Relaxed structures from a DFT study of Ta on W's site at the 1/2⟨111⟩ screw dislocation in W (Im-3m)

They can include metastable forms and reference structures, such as a clean host or a free molecule. Learned potentials proposed many of the starting structures, and made any amorphous part.

The defect in the dipole's cell (TaW692), relaxed in PBEsol with the first 510 atoms held:
693
Lattice="27.0911 -24.573 1.3645 27.0911 24.573 -1.3645 0 0 8.1959" pbc="T T T"
W 27.739 21.22 -1.048
W 14.846 12.286 -0.56
W 38.057 12.286 -0.622
W 18.725 10.058 -0.394
W 34.188 10.056 -0.444
W 18.725 14.513 -0.394
W 34.188 14.516 -0.444
W 18.73 5.598 -0.292
W 22.596 7.825 -0.271
W 30.321 7.82 -0.297
W 26.46 10.053 -0.285
W 22.595 12.285 -0.315
W 30.324 12.285 -0.341
W 26.46 14.517 -0.285
W 22.596 16.746 -0.27
W 30.321 16.75 -0.297
W 30.312 3.35 -0.165
W 26.457 5.587 -0.202
W 26.457 18.983 -0.201
W 30.312 21.222 -0.164
W 18.73 1.13 -0.056
W 9.648 3.382 -0.082
W 22.593 3.359 -0.137
W 44.512 5.593 -0.102
W 26.447 1.117 -0.048
W 26.448 23.455 -0.047
W 40.648 3.377 0.072
W 9.663 7.834 0.073
W 18.719 -3.354 0.215
W 34.16 -3.37 0.227
W 14.889 -1.138 0.218
W 38.027 -1.144 0.23
W 40.638 7.83 0.151
W 47.11 -3.366 0.29
W 13.558 5.616 0.33
W 13.552 10.061 0.293
W 4.501 -1.111 0.377
W 43.255 -1.134 0.372
W 50.966 -1.122 0.412
W 36.764 5.599 0.416
W 36.767 10.057 0.356
W 36.767 14.515 0.355
W 14.84 -5.6 0.491
W 8.349 1.134 0.536
W 47.103 1.11 0.531
W 17.436 7.83 0.506
W 32.897 7.823 0.546
W 17.432 12.285 0.46
W 32.9 12.285 0.502
W 32.897 16.749 0.546
W 38.052 -10.062 0.614
W 38.046 -5.617 0.577
W 21.306 10.056 0.584
W 29.036 10.053 0.603
W 25.172 12.285 0.616
W 21.306 14.514 0.584
W 29.035 14.518 0.603
W 13.577 1.143 0.677
W 36.715 1.137 0.689
W 17.444 3.369 0.681
W 32.885 3.353 0.693
W 21.307 5.595 0.679
W 29.031 5.586 0.688
W 25.172 7.822 0.658
W 25.172 16.748 0.659
W 21.307 18.976 0.68
W 29.031 18.985 0.689
W 10.966 -7.831 0.756
W 41.941 -7.835 0.835
W 10.956 -3.378 0.835
W 25.167 3.355 0.781
W 43.236 3.365 0.773
W 25.166 21.217 0.783
W 21.302 1.125 0.865
W 29.02 1.113 0.852
W 8.365 5.604 0.854
W 43.219 7.826 0.924
W 7.092 -5.594 1.009
W 41.956 -3.383 0.989
W 17.446 -1.116 1.026
W 25.157 -1.118 0.955
W 32.874 -1.131 0.963
W 45.821 -5.601 1.074
W 39.346 1.143 1.141
W 12.257 3.415 1.137
W 39.347 5.603 1.138
W 12.257 7.837 1.137
W 39.348 10.059 1.138
W 49.684 -3.36 1.23
W 7.067 -1.116 1.246
W 17.422 -5.593 1.263
W 36.739 -3.383 1.285
W 45.821 -1.131 1.311
W 16.141 10.059 1.327
W 35.477 12.286 1.317
W 16.141 14.512 1.328
W 36.754 -7.834 1.438
W 13.556 -3.378 1.437
W 3.211 1.126 1.408
W 49.675 1.114 1.422
W 16.149 5.603 1.419
W 35.477 7.826 1.351
W 35.476 16.746 1.351
W 13.547 -12.287 1.528
W 13.547 -7.831 1.515
W 35.459 3.365 1.501
W 20.017 7.828 1.501
W 23.884 10.054 1.53
W 31.611 10.053 1.461
W 20.015 12.285 1.454
W 27.748 12.285 1.518
W 23.884 14.516 1.531
W 31.611 14.518 1.461
W 20.017 16.743 1.502
W 10.935 1.141 1.594
W 41.98 1.137 1.584
W 7.069 3.37 1.591
W 45.81 3.354 1.582
W 23.882 5.591 1.617
W 31.605 5.588 1.551
W 27.747 7.82 1.56
W 27.747 16.75 1.561
W 23.882 18.98 1.618
W 31.605 18.983 1.552
W 40.643 -10.062 1.658
W 40.648 -5.617 1.696
W 16.163 1.133 1.737
W 31.592 1.111 1.744
W 20.019 3.365 1.655
W 27.739 3.351 1.683
W 27.739 21.22 1.684
W 9.673 -5.6 1.781
W 23.876 1.121 1.778
W 27.728 -23.452 1.859
W 44.527 -7.831 1.871
W 20.012 -1.111 1.896
W 27.729 -1.121 1.861
W 35.441 -1.134 1.903
W 10.956 5.617 1.943
W 41.931 5.599 1.859
W 41.928 10.058 1.919
W 44.535 -3.37 2.048
W 40.669 -1.142 2.046
W 5.793 -3.355 2.058
W 16.145 -3.365 2.138
W 9.624 -1.138 2.056
W 38.057 7.83 2.124
W 38.057 12.286 2.11
W 35.455 -5.603 2.22
W 1.929 -1.114 2.218
W 48.393 -1.127 2.232
W 38.048 3.378 2.202
W 14.85 7.834 2.201
W 14.846 12.286 2.172
W 16.128 -7.826 2.288
W 5.783 1.13 2.329
W 52.247 1.117 2.321
W 18.725 10.058 2.338
W 34.188 10.056 2.288
W 18.725 14.513 2.338
W 34.188 14.516 2.288
W 44.537 1.116 2.394
W 14.865 3.382 2.354
W 18.73 5.598 2.44
W 34.182 5.592 2.377
W 30.321 7.82 2.435
W 26.46 10.053 2.447
W 22.595 12.285 2.417
W 30.324 12.285 2.391
W 26.46 14.517 2.447
W 30.321 16.75 2.435
W 39.348 -12.287 2.501
W 12.256 -10.059 2.502
W 39.347 -7.838 2.502
W 12.257 -5.603 2.502
W 39.347 -3.416 2.502
W 12.258 -1.144 2.499
W 26.457 5.587 2.53
W 22.596 7.825 2.461
W 22.596 16.746 2.462
W 26.457 18.983 2.531
W 34.158 1.115 2.613
W 9.648 3.382 2.65
W 22.593 3.359 2.595
W 30.312 3.35 2.567
W 44.512 5.593 2.63
W 30.312 21.222 2.568
W 18.73 1.13 2.676
W 26.447 1.117 2.684
W 26.448 23.455 2.685
W 43.239 -5.604 2.786
W 22.584 -1.114 2.787
W 30.302 -1.126 2.774
W 40.648 3.377 2.804
W 9.663 7.834 2.805
W 8.368 -3.366 2.867
W 18.719 -3.354 2.947
W 40.638 7.83 2.883
W 34.16 -3.37 2.959
W 47.11 -3.366 3.022
W 14.889 -1.138 2.95
W 38.027 -1.144 2.962
W 13.552 10.061 3.025
W 4.501 -1.111 3.109
W 43.255 -1.134 3.104
W 50.966 -1.122 3.144
W 13.558 5.616 3.062
W 36.764 5.599 3.148
W 36.767 10.057 3.088
W 36.767 14.515 3.087
W 14.84 -5.6 3.223
W 17.436 7.83 3.238
W 17.432 12.285 3.192
W 32.9 12.285 3.234
W 38.052 -14.512 3.345
W 14.837 -10.058 3.283
W 38.052 -10.062 3.346
W 38.046 -5.617 3.309
W 8.349 1.134 3.268
W 47.103 1.11 3.263
W 32.897 7.823 3.278
W 21.306 10.056 3.316
W 29.036 10.053 3.335
W 25.172 12.285 3.348
W 21.306 14.514 3.316
W 29.035 14.518 3.335
W 32.897 16.749 3.278
W 13.577 1.143 3.409
W 36.715 1.138 3.421
W 17.444 3.369 3.413
W 32.885 3.353 3.425
W 21.307 5.595 3.411
W 29.031 5.586 3.42
W 25.172 7.822 3.39
W 25.172 16.748 3.391
W 21.307 18.976 3.412
W 29.031 18.985 3.421
W 10.966 -7.831 3.488
W 25.167 3.355 3.513
W 43.236 3.365 3.505
W 25.166 21.217 3.515
W 41.941 -7.835 3.567
W 10.956 -3.378 3.567
W 21.302 1.125 3.597
W 29.02 1.113 3.584
W 8.365 5.604 3.586
W 7.092 -5.594 3.741
W 41.956 -3.383 3.721
W 25.157 -1.118 3.687
W 32.874 -1.131 3.695
W 43.219 7.826 3.656
W 45.821 -5.601 3.806
W 17.446 -1.116 3.758
W 39.346 1.143 3.873
W 12.257 3.415 3.869
W 39.347 5.603 3.87
W 12.257 7.837 3.869
W 39.348 10.059 3.87
W 17.422 -5.593 3.995
W 36.739 -3.383 4.017
W 49.684 -3.36 3.962
W 7.067 -1.116 3.978
W 45.821 -1.131 4.042
W 35.477 12.286 4.049
W 3.211 1.126 4.14
W 35.477 7.826 4.083
W 16.141 10.059 4.059
W 16.141 14.512 4.06
W 35.476 16.746 4.083
W 13.547 -7.831 4.247
W 36.754 -7.834 4.17
W 13.556 -3.378 4.169
W 49.675 1.114 4.154
W 35.459 3.365 4.233
W 16.149 5.603 4.151
W 20.017 7.828 4.233
W 31.611 10.053 4.193
W 20.015 12.285 4.186
W 31.611 14.518 4.193
W 20.017 16.743 4.234
W 13.547 -12.287 4.26
W 10.935 1.141 4.326
W 41.98 1.137 4.316
W 7.069 3.37 4.323
W 45.811 3.354 4.314
W 23.882 5.591 4.349
W 31.605 5.588 4.283
W 27.747 7.82 4.292
W 23.884 10.054 4.262
W 27.748 12.285 4.25
W 23.884 14.516 4.263
W 27.747 16.75 4.293
W 31.605 18.983 4.283
W 40.643 -10.062 4.39
W 40.648 -5.617 4.428
W 20.019 3.365 4.387
W 27.739 3.351 4.415
W 23.882 18.98 4.35
W 27.739 21.22 4.416
W 9.673 -5.6 4.513
W 16.163 1.133 4.469
W 23.876 1.121 4.51
W 31.592 1.111 4.475
W 27.728 -23.452 4.591
W 44.527 -7.831 4.603
W 20.012 -1.111 4.628
W 27.729 -1.121 4.593
W 35.441 -1.134 4.635
W 41.931 5.599 4.591
W 10.956 5.617 4.675
W 41.928 10.058 4.651
W 5.793 -3.355 4.79
W 44.535 -3.37 4.78
W 9.624 -1.138 4.788
W 40.669 -1.142 4.778
W 38.057 12.286 4.842
W 16.145 -3.365 4.87
W 38.048 3.378 4.934
W 14.85 7.834 4.933
W 38.057 7.83 4.856
W 14.846 12.286 4.904
W 16.128 -7.827 5.02
W 35.455 -5.603 4.952
W 1.929 -1.114 4.95
W 48.393 -1.127 4.964
W 34.188 10.056 5.02
W 34.188 14.516 5.02
W 5.783 1.13 5.061
W 44.537 1.116 5.126
W 52.247 1.117 5.053
W 14.865 3.382 5.086
W 34.182 5.592 5.109
W 18.725 10.058 5.07
W 22.595 12.285 5.149
W 30.324 12.285 5.123
W 18.725 14.513 5.07
W 39.348 -12.287 5.233
W 12.256 -10.059 5.234
W 39.347 -7.838 5.234
W 12.257 -5.603 5.234
W 39.347 -3.416 5.234
W 12.258 -1.144 5.231
W 18.73 5.598 5.172
W 22.596 7.825 5.193
W 30.321 7.82 5.167
W 26.46 10.053 5.179
W 26.46 14.517 5.179
W 22.596 16.746 5.194
W 30.321 16.75 5.167
W 34.158 1.115 5.345
W 22.593 3.359 5.327
W 30.312 3.35 5.299
W 26.457 5.587 5.262
W 26.457 18.983 5.263
W 30.312 21.222 5.3
W 18.73 1.13 5.408
W 26.447 1.117 5.416
W 9.648 3.382 5.382
W 44.512 5.593 5.362
W 26.448 23.455 5.417
W 43.239 -5.604 5.518
W 22.584 -1.114 5.519
W 30.302 -1.126 5.506
W 40.648 3.377 5.536
W 9.663 7.834 5.537
W 8.368 -3.366 5.599
W 40.638 7.83 5.615
W 18.719 -3.354 5.679
W 34.16 -3.37 5.691
W 14.889 -1.138 5.682
W 38.027 -1.144 5.694
W 47.11 -3.366 5.754
W 4.501 -1.111 5.841
W 43.255 -1.134 5.836
W 13.558 5.616 5.794
W 13.552 10.061 5.757
W 36.767 10.057 5.819
W 36.767 14.515 5.819
W 50.966 -1.122 5.876
W 36.764 5.599 5.88
W 17.432 12.285 5.924
W 14.837 -10.058 6.015
W 14.84 -5.6 5.955
W 38.046 -5.617 6.041
W 8.349 1.134 6
W 47.103 1.11 5.995
W 17.436 7.83 5.97
W 32.897 7.823 6.01
W 21.306 10.056 6.048
W 32.9 12.285 5.966
W 21.306 14.514 6.048
W 32.897 16.749 6.01
W 38.052 -14.512 6.077
W 38.052 -10.062 6.078
W 13.577 1.143 6.141
W 17.444 3.369 6.145
W 21.307 5.595 6.143
W 25.172 7.822 6.122
W 29.036 10.053 6.067
W 25.172 12.285 6.08
W 29.035 14.518 6.067
W 25.172 16.748 6.123
W 21.307 18.976 6.144
W 10.966 -7.831 6.22
W 36.715 1.138 6.153
W 25.167 3.355 6.245
W 32.885 3.353 6.157
W 43.236 3.365 6.237
W 29.031 5.586 6.152
W 29.031 18.985 6.153
W 25.166 21.217 6.247
W 41.941 -7.835 6.299
W 10.956 -3.378 6.299
W 21.302 1.125 6.329
W 29.02 1.113 6.316
W 8.365 5.604 6.318
W 25.157 -1.118 6.419
W 32.874 -1.131 6.427
W 43.219 7.826 6.388
W 7.092 -5.594 6.473
W 45.821 -5.601 6.538
W 41.956 -3.383 6.453
W 17.446 -1.116 6.49
W 39.346 1.143 6.604
W 12.257 3.415 6.601
W 39.347 5.603 6.602
W 12.257 7.837 6.601
W 39.348 10.059 6.602
W 17.422 -5.593 6.727
W 36.739 -3.383 6.749
W 49.684 -3.36 6.693
W 7.067 -1.116 6.71
W 45.821 -1.131 6.774
W 35.477 7.826 6.815
W 16.141 10.059 6.791
W 35.477 12.286 6.781
W 16.141 14.512 6.792
W 35.476 16.746 6.815
W 36.754 -7.834 6.902
W 13.556 -3.378 6.901
W 3.211 1.126 6.872
W 49.675 1.114 6.886
W 16.149 5.603 6.883
W 31.611 10.053 6.925
W 20.015 12.285 6.918
W 31.611 14.518 6.926
W 13.547 -12.287 6.992
W 13.547 -7.831 6.979
W 41.98 1.137 7.048
W 35.459 3.365 6.965
W 45.81 3.354 7.046
W 31.605 5.588 7.015
W 20.017 7.828 6.965
W 27.747 7.82 7.024
W 23.884 10.054 6.994
W 27.748 12.285 6.982
W 23.884 14.516 6.995
W 20.017 16.743 6.966
W 27.747 16.75 7.025
W 31.605 18.983 7.016
W 40.643 -10.062 7.122
W 10.935 1.141 7.058
W 7.069 3.37 7.055
W 20.019 3.365 7.119
W 27.739 3.351 7.147
W 23.882 5.591 7.081
W 23.882 18.98 7.082
W 9.673 -5.6 7.245
W 40.648 -5.617 7.16
W 16.163 1.133 7.201
W 23.876 1.121 7.242
W 31.592 1.111 7.208
W 27.728 -23.452 7.323
W 44.527 -7.831 7.335
W 27.729 -1.121 7.325
W 41.931 5.599 7.323
W 20.012 -1.111 7.36
W 35.441 -1.134 7.367
W 10.956 5.617 7.407
W 41.928 10.058 7.383
W 5.793 -3.355 7.522
W 44.535 -3.37 7.512
W 9.624 -1.138 7.52
W 40.669 -1.142 7.51
W 16.145 -3.365 7.602
W 38.057 7.83 7.588
W 35.455 -5.603 7.684
W 1.929 -1.114 7.682
W 48.393 -1.127 7.696
W 38.048 3.378 7.666
W 14.85 7.834 7.665
W 16.128 -7.827 7.752
W 5.783 1.13 7.793
W 52.247 1.117 7.785
W 14.865 3.382 7.819
W 34.182 5.592 7.841
W 44.537 1.116 7.858
W 39.348 -12.287 7.966
W 12.256 -10.059 7.966
W 39.347 -7.838 7.966
W 12.257 -5.603 7.966
W 39.347 -3.416 7.966
W 12.258 -1.144 7.963
W 34.158 1.115 8.077
W 43.239 -5.604 8.25
W 30.302 -1.126 8.238
W 8.368 -3.366 8.331
W 22.584 -1.114 8.251
W 14.837 -10.058 8.748
W 38.052 -14.512 8.809
W 4.495 3.364 0.618
W 47.09 5.588 0.723
W 29.011 -3.359 1.044
W 25.147 -18.986 1.107
W 25.147 -5.586 1.108
W 21.292 -3.351 1.072
W 32.874 -18.973 1.198
W 21.282 -16.753 1.203
W 29.009 -16.747 1.178
W 25.142 -14.521 1.189
W 21.279 -12.286 1.249
W 29.013 -12.286 1.22
W 25.142 -10.05 1.189
W 21.282 -7.82 1.204
W 29.009 -7.825 1.179
W 32.874 -5.599 1.2
W 32.881 -14.514 1.3
W 32.881 -10.058 1.3
W 17.415 -14.517 1.351
W 17.416 -10.056 1.351
W 36.759 -12.287 1.467
W 23.865 -21.221 1.955
W 27.722 -18.982 2.021
W 27.722 -5.59 2.022
W 23.865 -3.351 1.956
W 31.586 -3.365 1.984
W 23.856 -16.754 2.076
W 31.588 -16.745 2.137
W 27.727 -14.529 2.102
W 23.84 -12.286 2.116
W 27.727 -10.042 2.103
W 23.856 -7.818 2.077
W 31.588 -7.827 2.138
W 19.998 -5.588 2.088
W 19.992 -14.519 2.178
W 31.593 -12.286 2.183
W 19.992 -10.053 2.178
W 35.464 -14.513 2.311
W 16.126 -12.286 2.322
W 35.465 -10.06 2.312
W 48.383 3.35 2.438
W 26.438 -21.218 2.856
W 26.438 -3.355 2.858
W 22.573 -18.986 2.95
W 30.297 -18.977 2.959
W 26.433 -16.754 2.98
W 22.564 -14.521 3.036
Ta 26.432 -12.286 3.023
W 22.564 -10.051 3.036
W 26.433 -7.818 2.98
W 22.573 -5.586 2.951
W 30.297 -5.595 2.96
W 18.707 -16.75 3.093
W 34.169 -16.743 3.133
W 30.302 -14.517 3.054
W 18.703 -12.286 3.137
W 30.302 -10.055 3.055
W 18.707 -7.823 3.093
W 34.169 -7.83 3.134
W 34.173 -12.286 3.179
W 4.494 3.365 3.349
W 47.09 5.589 3.455
W 29.011 -21.214 3.774
W 25.147 -18.985 3.839
W 25.147 -5.587 3.84
W 21.292 -3.35 3.804
W 29.011 -3.359 3.776
W 32.874 -18.974 3.93
W 21.282 -16.752 3.936
W 29.011 -16.75 3.911
W 25.136 -14.53 3.928
W 25.136 -10.041 3.929
W 21.282 -7.82 3.936
W 29.011 -7.822 3.912
W 32.874 -5.598 3.931
W 32.88 -14.514 4.033
W 21.276 -12.286 3.982
W 29.024 -12.286 3.96
W 32.88 -10.058 4.033
W 17.415 -14.517 4.083
W 17.416 -10.056 4.083
W 36.76 -12.287 4.199
W 23.865 -21.221 4.687
W 23.865 -3.351 4.687
W 31.585 -3.365 4.716
W 27.722 -18.982 4.753
W 23.857 -16.752 4.809
W 27.722 -14.52 4.843
W 27.722 -10.051 4.843
W 23.857 -7.82 4.81
W 19.998 -5.588 4.82
W 27.723 -5.59 4.754
W 31.588 -16.745 4.87
W 19.991 -14.519 4.91
W 23.851 -12.286 4.855
W 31.59 -12.286 4.916
W 19.991 -10.054 4.91
W 31.589 -7.827 4.871
W 35.464 -14.513 5.043
W 35.465 -10.06 5.043
W 16.126 -12.286 5.054
W 48.383 3.35 5.17
W 26.437 -21.218 5.588
W 26.438 -3.355 5.59
W 22.572 -18.988 5.682
W 30.298 -18.978 5.692
W 26.434 -16.753 5.713
W 26.434 -7.819 5.714
W 22.572 -5.585 5.683
W 30.298 -5.594 5.692
W 18.707 -16.75 5.825
W 22.565 -14.519 5.769
W 30.301 -14.518 5.788
W 26.431 -12.286 5.771
W 22.565 -10.052 5.769
W 30.301 -10.054 5.789
W 18.707 -7.823 5.825
W 34.169 -16.743 5.865
W 18.702 -12.286 5.87
W 34.175 -12.286 5.91
W 34.169 -7.83 5.866
W 4.494 3.365 6.082
W 47.089 5.588 6.187
W 29.011 -21.215 6.506
W 21.292 -3.35 6.536
W 29.011 -3.358 6.508
W 25.147 -18.985 6.571
W 29.01 -16.749 6.643
W 29.011 -7.823 6.644
W 25.147 -5.587 6.572
W 32.875 -18.974 6.662
W 21.282 -16.752 6.667
W 25.141 -14.522 6.656
W 21.276 -12.286 6.714
W 29.015 -12.286 6.687
W 25.141 -10.049 6.656
W 21.282 -7.82 6.667
W 32.875 -5.598 6.663
W 17.415 -14.517 6.815
W 32.88 -14.514 6.764
W 17.415 -10.056 6.815
W 32.881 -10.059 6.764
W 36.76 -12.287 6.931
W 23.865 -21.222 7.419
W 23.865 -3.351 7.42
W 31.585 -3.365 7.448
W 27.722 -18.982 7.486
W 23.856 -16.754 7.54
W 23.856 -7.818 7.541
W 27.723 -5.59 7.487
W 31.588 -16.745 7.602
W 19.991 -14.519 7.642
W 27.722 -14.521 7.571
W 23.85 -12.286 7.584
W 31.593 -12.286 7.647
W 19.992 -10.054 7.643
W 27.723 -10.05 7.571
W 31.588 -7.827 7.603
W 19.998 -5.588 7.552
W 35.465 -14.513 7.775
W 16.126 -12.286 7.786
W 35.465 -10.06 7.776
W 48.383 3.35 7.902
W 26.438 -21.218 8.32
W 26.438 -3.355 8.322
W 22.572 -18.987 8.414
W 30.298 -18.979 8.423
W 26.431 -16.753 8.442
W 26.432 -7.819 8.443
W 22.573 -5.585 8.415
W 30.298 -5.594 8.424
W 22.566 -14.521 8.498
W 30.302 -14.516 8.517
W 26.431 -12.286 8.471
W 22.566 -10.05 8.498
W 30.302 -10.056 8.518
W 18.706 -16.75 8.557
W 34.169 -16.743 8.597
W 18.702 -12.286 8.602
W 34.174 -12.286 8.642
W 18.706 -7.823 8.557
W 34.169 -7.83 8.597
W 29.011 -21.214 9.239

The defect in the perfect supercell (TaW215), relaxed in PBEsol with the first 36 atoms held:
216
Lattice="20.6059 0 -0.9107 11.5908 20.0759 0 0 0 8.1959" pbc="T T T"
W 7.727 8.923 0
W 11.591 11.153 0
W 23.182 13.384 0
W 19.318 15.615 0
W 10.303 8.923 0.911
W 6.439 11.153 0.911
W 18.03 13.384 0.911
W 21.894 15.615 0.911
W 9.015 6.692 1.821
W 9.015 11.153 1.821
W 20.606 13.384 1.821
W 20.606 17.845 1.821
W 7.727 8.923 2.732
W 11.591 11.153 2.732
W 23.182 13.384 2.732
W 19.318 15.615 2.732
W 10.303 8.923 3.643
W 6.439 11.153 3.643
W 18.03 13.384 3.643
W 21.894 15.615 3.643
W 9.015 6.692 4.553
W 9.015 11.153 4.553
W 20.606 13.384 4.553
W 20.606 17.845 4.553
W 7.727 8.923 5.464
W 11.591 11.153 5.464
W 23.182 13.384 5.464
W 19.318 15.615 5.464
W 10.303 8.923 6.375
W 6.439 11.153 6.375
W 18.03 13.384 6.375
W 21.894 15.615 6.375
W 9.015 6.692 7.285
W 9.015 11.153 7.285
W 20.606 13.384 7.285
W 20.606 17.845 7.285
W 7.728 0 0
W 15.451 -0.002 0.001
W 3.868 2.231 -0.001
W 11.591 2.231 0
Ta 19.318 2.231 0.001
W 7.728 4.462 0
W 15.45 4.464 0.001
W 3.864 6.693 0
W 11.59 6.692 0
W 19.318 6.697 0.001
W 15.454 8.923 0
W 23.182 8.923 0
W 19.318 11.154 0
W 7.727 13.383 0
W 15.455 13.383 0
W 11.591 15.614 0.001
W 27.045 15.614 0
W 15.456 17.844 0.001
W 23.181 17.845 0
W 10.303 0 0.911
W 6.44 2.231 0.911
W 14.163 2.231 0.914
W 2.58 4.464 0.911
W 10.303 4.462 0.911
W 18.022 4.475 0.917
W 6.44 6.692 0.911
W 14.166 6.693 0.911
W 21.896 6.695 0.913
W 18.03 8.924 0.911
W 14.166 11.154 0.911
W 21.894 11.154 0.911
W 10.303 13.383 0.911
W 25.757 13.383 0.911
W 14.167 15.614 0.911
W 10.303 17.841 0.912
W 18.031 17.845 0.911
W 25.757 17.844 0.911
W 14.171 20.074 0.911
W 29.613 20.063 0.917
W 5.153 0 1.822
W 12.877 0 1.822
W 1.303 2.231 1.827
W 9.016 2.231 1.821
W 16.739 2.231 1.825
W 5.152 4.462 1.822
W 12.877 4.462 1.822
W 20.608 4.465 1.825
W 16.742 6.692 1.821
W 5.152 8.923 1.822
W 12.878 8.923 1.822
W 20.607 8.924 1.822
W 16.742 11.154 1.822
W 24.47 11.154 1.822
W 12.879 13.383 1.822
W 9.015 15.614 1.822
W 16.743 15.614 1.822
W 24.469 15.614 1.821
W 12.881 17.842 1.824
W 28.333 17.845 1.821
W 7.728 0 2.732
W 15.451 -0.001 2.734
W 3.864 2.231 2.732
W 11.589 2.231 2.733
W 19.318 2.231 2.75
W 7.728 4.461 2.732
W 15.45 4.462 2.735
W 3.865 6.693 2.733
W 11.59 6.692 2.732
W 19.319 6.696 2.734
W 15.453 8.924 2.732
W 23.182 8.924 2.733
W 19.318 11.154 2.732
W 7.727 13.383 2.732
W 15.454 13.384 2.732
W 11.591 15.613 2.733
W 27.044 15.613 2.732
W 15.456 17.844 2.733
W 23.181 17.845 2.732
W 11.593 20.073 2.736
W 10.302 0 3.643
W 6.442 2.231 3.643
W 14.164 2.231 3.645
W 2.578 4.464 3.644
W 10.302 4.462 3.643
W 18.028 4.466 3.645
W 6.44 6.692 3.643
W 14.166 6.693 3.642
W 21.896 6.695 3.644
W 18.03 8.924 3.642
W 14.166 11.154 3.643
W 21.894 11.155 3.643
W 10.303 13.383 3.643
W 25.757 13.384 3.643
W 14.167 15.613 3.644
W 10.304 17.841 3.645
W 18.031 17.845 3.643
W 25.757 17.844 3.642
W 14.169 20.073 3.645
W 29.618 20.072 3.645
W 5.153 0 4.553
W 12.878 0 4.555
W 1.294 2.231 4.555
W 9.015 2.231 4.554
W 16.737 2.231 4.553
W 5.153 4.462 4.553
W 12.877 4.462 4.555
W 20.609 4.466 4.553
W 16.741 6.695 4.552
W 5.152 8.924 4.553
W 12.878 8.924 4.554
W 20.607 8.924 4.555
W 16.742 11.154 4.554
W 24.47 11.154 4.554
W 12.879 13.383 4.554
W 9.014 15.614 4.553
W 16.743 15.614 4.553
W 24.469 15.614 4.554
W 12.88 17.843 4.556
W 28.331 17.843 4.553
W 19.319 2.232 5.449
W 7.728 0 5.464
W 3.867 2.231 5.463
W 11.589 2.231 5.465
W 7.728 4.462 5.464
W 15.452 4.464 5.464
W 3.865 6.693 5.465
W 11.59 6.692 5.464
W 19.317 6.696 5.463
W 15.454 8.924 5.464
W 23.183 8.925 5.465
W 19.318 11.154 5.464
W 7.727 13.383 5.464
W 15.454 13.383 5.464
W 11.591 15.614 5.465
W 27.045 15.613 5.464
W 15.455 17.844 5.465
W 23.181 17.845 5.464
W 11.594 20.071 5.464
W 27.043 20.073 5.464
W 2.58 -0.001 6.374
W 10.303 0 6.375
W 6.441 2.231 6.375
W 14.166 2.231 6.376
W 2.58 4.463 6.374
W 10.303 4.462 6.375
W 18.029 4.465 6.373
W 6.44 6.692 6.375
W 14.165 6.693 6.375
W 21.895 6.693 6.376
W 18.03 8.924 6.375
W 14.167 11.153 6.375
W 21.894 11.154 6.375
W 10.303 13.383 6.375
W 25.757 13.383 6.375
W 14.168 15.613 6.376
W 10.302 17.842 6.374
W 18.031 17.845 6.375
W 25.756 17.844 6.375
W 29.619 20.073 6.373
W 5.153 0 7.285
W 12.878 0 7.286
W 1.292 2.231 7.284
W 9.015 2.231 7.286
W 16.728 2.231 7.281
W 5.153 4.462 7.285
W 12.878 4.462 7.286
W 20.614 4.475 7.281
W 16.74 6.695 7.284
W 5.152 8.923 7.286
W 12.878 8.923 7.286
W 20.606 8.924 7.286
W 16.742 11.154 7.286
W 24.47 11.154 7.286
W 12.879 13.383 7.286
W 9.014 15.613 7.285
W 16.743 15.614 7.286
W 24.469 15.614 7.285
W 12.879 17.845 7.287
W 28.332 17.842 7.284
W 11.599 20.063 8.192
